Relaxed surfaces of HfNb2C3 (Immm)

Miller indices refer to the conventional cell with roughly a = 3.2 Å, b = 9.6 Å, c = 4.5 Å. A slab's termination, or an adsorbate's site, needn't be the most stable one. Unless it was free, the lattice is the bulk crystal's, which may come from another functional.

A (130) slab (15 C, 5 Hf and 10 Nb atoms), relaxed in r2SCAN:
30
Lattice="4.5291 0 0 -2.2646 6.7949 0 0 0 24.0868" pbc="T T F"
C 2.265 0.019 7.52
C 0 2.228 7.502
C 2.265 4.541 7.488
Hf 0 4.533 7.552
Nb 2.265 2.246 7.682
Nb 2.265 6.789 7.672
C 0 4.547 9.747
Hf 0 2.288 9.829
C 2.265 2.257 9.76
Nb 2.265 4.524 9.81
Nb 0 6.771 9.818
C 2.265 6.78 9.75
Hf 0 0 12.043
C 2.265 0 12.043
Nb 2.265 2.275 11.985
C 2.265 4.523 12.032
C 0 2.272 12.055
Nb 0 4.52 12.102
C 0 0.015 14.337
Nb 2.265 0.024 14.269
C 2.265 2.248 14.339
Nb 0 2.27 14.277
C 0 4.538 14.327
Hf 2.265 4.507 14.258
Nb 0 0.006 16.415
Nb 0 4.549 16.405
Hf 2.265 2.262 16.535
C 0 2.254 16.598
C 2.265 4.567 16.585
C 0 6.776 16.567

A (001) slab (15 C, 5 Hf and 10 Nb atoms), relaxed in r2SCAN:
30
Lattice="3.2039 0 0 0 9.6071 0 0 0 24.0582" pbc="T T F"
Hf 0 0 7.543
C 1.602 1.647 7.493
C 1.602 4.804 7.484
C 1.602 7.96 7.493
Nb 0 3.22 7.669
Nb 0 6.387 7.669
C 0 0 9.718
C 0 3.183 9.744
C 0 6.424 9.744
Nb 1.602 1.562 9.813
Hf 1.602 4.804 9.812
Nb 1.602 8.045 9.813
Hf 0 0 12.029
C 1.602 1.614 12.029
Nb 0 3.219 12.029
C 1.602 4.804 12.029
Nb 0 6.388 12.029
C 1.602 7.993 12.029
Nb 1.602 1.562 14.246
Hf 1.602 4.804 14.246
Nb 1.602 8.045 14.246
C 0 0 14.341
C 0 3.183 14.314
C 0 6.424 14.314
Nb 0 3.22 16.389
Nb 0 6.387 16.389
Hf 0 0 16.515
C 1.602 1.647 16.565
C 1.602 4.804 16.574
C 1.602 7.96 16.565
